Relaxed crystal structures

Be2Al2O5 (C2221), relaxed in HSE06:
{"group": "C222_1", "cell": {"a": 13.289, "b": 4.833, "c": 4.44}, "sites": [["Be", "8c", 0.0956, 0.1789, 0.3958], ["Al", "4a", 0.595, 0, 0], ["Al", "4a", 0.2151, 0, 0], ["O", "4b", 0, 0.3391, 0.25], ["O", "8c", 0.1082, 0.1462, 0.7461], ["O", "8c", 0.1902, 0.3274, 0.2399]]}

Be2B2O5 (P21), relaxed in HSE06:
{"group": "P2_1", "cell": {"a": 4.586, "b": 4.259, "c": 6.888, "beta": 109.09}, "sites": [["B", "2a", 0.8491, 0, 0.0019], ["Be", "2a", 0.431, 0.0074, 0.1888], ["B", "2a", 0.0273, -0.0063, 0.3989], ["Be", "2a", 0.6405, -0.0073, 0.6085], ["O", "2a", 0.2158, 0.4368, 0.8015], ["O", "2a", 0.856, 0.3462, 0.978], ["O", "2a", 0.3778, 0.3755, 0.1787], ["O", "2a", 0.0683, 0.3358, 0.4443], ["O", "2a", 0.6606, 0.3775, 0.594]]}

Be2B2O5 (P21), relaxed in HSEsol:
{"group": "P2_1", "cell": {"a": 4.561, "b": 4.236, "c": 6.851, "beta": 109.05}, "sites": [["B", "2a", 0.8487, 0, 0.0021], ["Be", "2a", 0.4315, 0.0067, 0.1889], ["B", "2a", 0.0275, -0.0058, 0.3988], ["Be", "2a", 0.6401, -0.0069, 0.6088], ["O", "2a", 0.2153, 0.4347, 0.8012], ["O", "2a", 0.8559, 0.3467, 0.979], ["O", "2a", 0.3795, 0.3757, 0.1784], ["O", "2a", 0.0672, 0.337, 0.4431], ["O", "2a", 0.66, 0.3782, 0.5942]]}

Be2B2O5 (C2), relaxed in HSE06:
{"group": "C2", "cell": {"a": 8.483, "b": 3.609, "c": 8.052, "beta": 86.96}, "sites": [["Be", "2a", 0, 0, 0], ["Be", "2b", 0, 0.5124, 0.5], ["Be", "4c", 0.8081, -0.0032, 0.3893], ["B", "4c", 0.2017, 0.4987, 0.0972], ["B", "4c", 0.6043, 0.4947, 0.2929], ["O", "4c", 0.3383, 0.2618, 0.0377], ["O", "4c", 0.5719, 0.7425, 0.1508], ["O", "4c", 0.2356, 0.732, 0.2434], ["O", "4c", 0.4673, 0.2884, 0.3483], ["O", "4c", 0.6554, 0.7321, 0.4397]]}

BeB2O4 (I-4), relaxed in HSE06:
{"group": "I-4", "cell": {"a": 3.752, "c": 6.838}, "sites": [["Be", "2a", 0, 0, 0], ["B", "2b", 0, 0, 0.5], ["B", "2c", 0, 0.5, 0.25], ["O", "8g", 0.2384, 0.3008, 0.1202]]}

Be2B2O5 (Cmc21), relaxed in HSE06:
{"group": "Cmc2_1", "cell": {"a": 12.809, "b": 4.71, "c": 4.253}, "sites": [["B", "8b", 0.0947, 0.1537, 0.44], ["Be", "8b", 0.1946, 0.3312, 0.9403], ["O", "4a", 0, 0.2767, 0.5191], ["O", "8b", 0.1131, 0.1232, 0.0967], ["O", "8b", 0.1895, 0.3334, 0.5541]]}

Mg2Al2O5 (C2/m), relaxed in HSE06:
{"group": "C2/m", "cell": {"a": 20.506, "b": 2.925, "c": 5.708, "beta": 97.77}, "sites": [["Mg", "4i", 0.1963, 0, 0.0868], ["Mg", "4i", 0.1935, 0, 0.6034], ["Al", "4i", 0.0492, 0, 0.7746], ["Al", "4i", 0.5906, 0, 0.2934], ["O", "4i", 0.0935, 0, 0.0679], ["O", "4i", 0.0923, 0, 0.5217], ["O", "4i", 0.4982, 0, 0.2475], ["O", "4i", 0.6864, 0, 0.3441], ["O", "4i", 0.7031, 0, 0.8428]]}

Mg2Al2O5 (Pmma), relaxed in HSE06:
{"group": "Pmma", "cell": {"a": 5.804, "b": 5.754, "c": 20.127}, "sites": [["Mg", "2f", 0.25, 0.5, 0.9477], ["Mg", "2e", 0.25, 0, 0.8529], ["Mg", "4i", 0.012, 0, 0.3939], ["Mg", "4j", 0.016, 0.5, 0.3896], ["Mg", "4k", 0.25, 0.2523, 0.4994], ["Al", "2a", 0, 0, 0], ["Al", "4k", 0.25, 0.249, 0.0982], ["Al", "4j", -0.0027, 0.5, 0.1986], ["Al", "2e", 0.25, 0, 0.2472], ["Al", "4k", 0.25, 0.2505, 0.7083], ["O", "4k", 0.25, 0.2224, 0.0038], ["O", "4j", 0.0352, 0.5, 0.1049], ["O", "4i", 0.0307, 0, 0.0934], ["O", "4k", 0.25, 0.2824, 0.8025], ["O", "4k", 0.25, 0.2631, 0.1947], ["O", "4i", 0.976, 0, 0.2882], ["O", "4j", 0.9666, 0.5, 0.2887], ["O", "4k", 0.25, 0.2478, 0.6142], ["O", "4k", 0.25, 0.2484, 0.3983], ["O", "2c", 0, 0, 0.5], ["O", "2d", 0, 0.5, 0.5]]}
